Relaxed structures from a DFT study of As on In's site in InP (F-43m)

They can include metastable forms, forms that only their symmetry keeps from distorting, and reference structures, such as a clean host or a free molecule. Many lattices were held, and may come from another functional. Learned potentials proposed many of the starting structures, and made any amorphous part.

A supercell with the defect (1 As, 107 In and 108 P atoms), relaxed in r2SCAN:
216
Lattice="0 0 17.7201 0 17.7203 0 -17.7203 0 0" pbc="T T T"
In -11.817 0.008 0.006
In -5.906 0.001 0.002
In -0.003 0.002 0.002
In -14.768 2.958 0.001
In -8.859 2.956 0.001
In -2.955 2.956 0.002
In -11.815 5.907 -0.001
In -5.907 5.908 0.001
In -0.001 5.906 0.001
In -14.767 8.861 0.001
In -2.958 8.862 0
In -0.001 11.814 0.001
In -14.773 14.768 0.006
In -2.956 14.767 -0.001
P -16.244 1.478 1.478
P -10.334 1.481 1.48
P -4.43 1.477 1.478
P -13.29 4.431 1.479
P -7.383 4.432 1.477
P -1.477 4.43 1.479
P -16.244 7.383 1.477
P -10.338 7.385 1.476
P -4.431 7.385 1.477
P -13.29 10.34 1.474
P -7.385 10.339 1.475
P -1.478 10.336 1.477
P -16.248 13.289 1.481
P -10.342 13.295 1.471
P -4.433 13.291 1.476
P -13.29 16.244 1.478
P -7.386 16.244 1.474
P -1.478 16.243 1.478
In -8.865 11.818 2.949
In -14.767 -0.001 2.956
In -8.859 0.001 2.954
In -2.954 0.002 2.956
In -11.812 2.955 2.956
In -5.907 2.955 2.954
In -0.002 2.955 2.957
In -14.768 5.907 2.955
In -8.859 5.908 2.953
In -2.954 5.908 2.953
In -11.817 8.863 2.953
In -5.908 8.861 2.953
In -0.001 8.86 2.955
In -14.768 11.813 2.953
In -2.955 11.814 2.951
In -11.815 14.768 2.955
In -5.908 14.769 2.952
In -0.002 14.765 2.958
P -13.291 1.478 4.431
P -7.382 1.477 4.431
P -1.475 1.476 4.433
P -16.242 4.429 4.432
P -10.336 4.433 4.431
P -4.429 4.43 4.431
P -13.29 7.382 4.431
P -7.383 7.384 4.429
P -1.477 7.382 4.431
P -16.244 10.336 4.43
P -10.337 10.339 4.427
P -4.431 10.338 4.429
P -13.291 13.29 4.43
P -7.384 13.291 4.427
P -1.48 13.289 4.431
P -16.244 16.244 4.431
P -10.336 16.244 4.429
P -4.429 16.242 4.431
In -17.718 0 5.909
In -11.814 -0.001 5.905
In -5.904 0.002 5.906
In -14.768 2.952 5.909
In -8.858 2.956 5.905
In -2.952 2.953 5.908
In -11.813 5.905 5.909
In -5.907 5.908 5.906
In -0.002 5.904 5.907
In -14.767 8.86 5.905
In -8.861 8.862 5.902
In -2.955 8.858 5.905
In -11.814 11.813 5.905
In -5.909 11.813 5.904
In 0 11.814 5.905
In -14.767 14.767 5.906
In -8.861 14.767 5.904
In -2.951 14.768 5.909
P -16.24 1.474 7.388
P -10.337 1.478 7.382
P -4.427 1.476 7.385
P -13.289 4.426 7.386
P -7.381 4.43 7.383
P -1.475 4.428 7.385
P -16.243 7.381 7.384
P -10.335 7.383 7.381
P -4.429 7.382 7.383
P -13.29 10.335 7.382
P -7.383 10.336 7.382
P -1.477 10.336 7.383
P -16.244 13.29 7.382
P -10.335 13.288 7.381
P -4.429 13.289 7.38
P -13.29 16.243 7.382
P -7.382 16.243 7.382
P -1.473 16.242 7.387
In -8.858 0.002 8.857
In -2.951 0 8.862
In -11.815 2.95 8.866
In -17.718 2.952 8.863
In -5.903 2.954 8.858
In -14.766 5.902 8.863
In -8.859 5.906 8.859
In -2.953 5.904 8.859
In -11.814 8.856 8.856
In -5.905 8.86 8.859
In 0 8.858 8.86
In -14.767 11.813 8.856
In -8.859 11.814 8.859
In -2.955 11.814 8.86
In -17.715 14.766 8.866
In -11.814 14.765 8.854
In -5.902 14.765 8.858
In -14.762 17.717 8.866
P -13.284 1.465 10.349
P -7.382 1.477 10.337
P -1.472 1.474 10.34
P -16.24 4.425 10.341
P -10.337 4.431 10.336
P -4.428 4.429 10.338
P -13.29 7.383 10.336
P -7.383 7.383 10.336
P -1.476 7.381 10.338
P -16.244 10.336 10.337
P -10.335 10.333 10.332
P -4.43 10.336 10.337
P -13.288 13.288 10.333
P -7.379 13.288 10.332
P -1.478 13.29 10.336
P -16.232 16.238 10.348
P -10.335 16.241 10.332
P -4.429 16.244 10.336
In -5.904 -0.001 11.814
In -14.763 2.947 11.817
In -8.859 2.958 11.812
In -2.951 2.952 11.813
In -17.717 5.902 11.815
In -11.813 5.908 11.813
In -5.905 5.907 11.812
In -14.767 8.857 11.813
In -8.859 8.861 11.813
In -2.955 8.86 11.814
In -11.815 11.808 11.806
In -5.907 11.812 11.812
In -0.004 11.813 11.813
In -14.756 14.753 11.824
In -8.854 14.768 11.808
In -2.954 14.767 11.813
In -17.714 17.717 11.818
In -11.8 17.709 11.826
P -16.232 1.466 13.297
P -10.334 1.482 13.293
P -4.43 1.478 13.29
P -13.29 4.431 13.29
P -7.381 4.431 13.29
P -1.474 4.426 13.291
P -16.244 7.383 13.29
P -10.336 7.384 13.289
P -4.429 7.381 13.29
P -13.291 10.337 13.289
P -7.386 10.34 13.289
P -1.478 10.335 13.29
P -16.248 13.288 13.292
P -10.355 13.306 13.28
P -4.431 13.29 13.289
P -13.253 16.205 13.328
P -7.383 16.244 13.29
P -1.478 16.243 13.29
In -8.854 0.008 14.764
In -2.955 -0.001 14.766
In -17.715 2.95 14.766
In -11.812 2.958 14.768
In -5.904 2.955 14.769
In -14.767 5.908 14.767
In -8.861 5.907 14.765
In -2.951 5.905 14.767
In -11.816 8.857 14.765
In -5.907 8.863 14.764
In -0.004 8.856 14.766
In -14.773 11.808 14.765
In -8.868 11.824 14.758
In -2.955 11.813 14.766
As -11.803 14.759 14.777
In -5.906 14.768 14.766
In -0.006 14.765 14.767
In -14.755 17.71 14.78
P -13.288 1.483 16.246
P -7.38 1.481 16.246
P -1.478 1.478 16.243
P -16.244 4.431 16.243
P -10.335 4.432 16.245
P -4.429 4.433 16.244
P -13.291 7.384 16.244
P -7.384 7.385 16.242
P -1.479 7.383 16.245
P -16.248 10.333 16.245
P -10.341 10.343 16.239
P -4.433 10.339 16.243
P -13.3 13.308 16.225
P -7.39 13.295 16.238
P -1.479 13.288 16.245
P -16.248 16.241 16.245
P -4.431 16.244 16.244
P -10.354 16.255 16.227
In -8.863 8.864 17.718
In -11.823 11.824 17.712
In -5.911 11.818 17.716
In -8.87 14.774 17.71

The perfect crystal (InP), relaxed in r2SCAN with the lattice held:
{"group": "F-43m", "cell": {"a": 5.907}, "sites": [["In", "4d", 0.25, 0.25, 0.75], ["P", "4a", 0, 0, 0]]}
